Relaxed crystal structures

FeBr3 (R-3), relaxed in r2SCAN+U:
{"group": "R-3", "cell": {"a": 6.506, "c": 19.228}, "sites": [["Fe", "6c", 0, 0, 0.3334], ["Br", "18f", 0.6421, 0.0004, 0.0766]]}

Cs2FeBr6 (Fm-3m), relaxed in r2SCAN+U:
{"group": "Fm-3m", "cell": {"a": 10.708}, "sites": [["Cs", "8c", 0.25, 0.25, 0.25], ["Fe", "4a", 0, 0, 0], ["Br", "24e", 0.2361, 0, 0]]}

FeNbBr6 (P1), relaxed in r2SCAN+U:
{"group": "P1", "cell": {"a": 6.527, "b": 6.75, "c": 7.393, "alpha": 64.02, "beta": 65.18, "gamma": 61.1}, "sites": [["Fe", "1a", 0, 0, 0], ["Nb", "1a", 0.3201, 0.3587, 0.0011], ["Br", "1a", 0.1039, 0.4039, 0.7617], ["Br", "1a", 0.2234, 0.9633, 0.2319], ["Br", "1a", 0.3896, 0.7466, 0.7705], ["Br", "1a", 0.5719, 0.2421, 0.2403], ["Br", "1a", 0.7333, 0.1175, 0.7706], ["Br", "1a", 0.9403, 0.5933, 0.2305]]}

FeNbBr6 (C2), relaxed in PBE+U:
{"group": "C2", "cell": {"a": 6.624, "b": 12.04, "c": 7.294, "beta": 102.95}, "sites": [["Fe", "2a", 0, 0, 0], ["Nb", "2a", 0, 0.6809, 0], ["Br", "4c", 0.2545, 0.1583, 0.2192], ["Br", "4c", 0.7392, 0.0251, 0.2079], ["Br", "4c", 0.7003, 0.3344, 0.2069]]}

FeNbBr6 (C2/m), relaxed in r2SCAN+U:
{"group": "C2/m", "cell": {"a": 6.812, "b": 11.799, "c": 6.293, "beta": 90.7}, "sites": [["Fe", "2a", 0, 0, 0], ["Nb", "2c", 0, 0, 0.5], ["Br", "4i", 0.3074, 0, 0.7386], ["Br", "8j", 0.1523, 0.1527, 0.2532]]}

FeNbBr6 (P-1), relaxed in r2SCAN+U:
{"group": "P-1", "cell": {"a": 6.501, "b": 6.541, "c": 7.021, "alpha": 62.46, "beta": 63.21, "gamma": 60.62}, "sites": [["Fe", "1a", 0, 0, 0], ["Nb", "1h", 0.5, 0.5, 0.5], ["Br", "2i", 0.0965, 0.4131, 0.7462], ["Br", "2i", 0.2546, 0.9069, 0.2482], ["Br", "2i", 0.4139, 0.7401, 0.747]]}

FeMoBr6 (P-31m), relaxed in r2SCAN+U:
{"group": "P-31m", "cell": {"a": 6.771, "c": 6.409}, "sites": [["Mo", "1a", 0, 0, 0], ["Fe", "1b", 0, 0, 0.5], ["Br", "6k", 0.3008, 0, 0.2565]]}

FeNbBr6 (C2), relaxed in r2SCAN+U:
{"group": "C2", "cell": {"a": 6.52, "b": 11.799, "c": 6.476, "beta": 90.95}, "sites": [["Fe", "2a", 0, 0, 0], ["Nb", "2a", 0, 0.6794, 0], ["Br", "4c", 0.1497, 0.835, 0.7714], ["Br", "4c", 0.179, 0.5195, 0.7719], ["Br", "4c", 0.1877, 0.1623, 0.7644]]}

FeRuBr6 (C2/m), relaxed in PBE+U:
{"group": "C2/m", "cell": {"a": 7.144, "b": 12.488, "c": 6.408, "beta": 90.79}, "sites": [["Fe", "2a", 0, 0, 0], ["Ru", "2c", 0, 0, 0.5], ["Br", "4i", 0.2809, 0, 0.2668], ["Br", "8j", 0.1432, 0.1393, 0.7328]]}
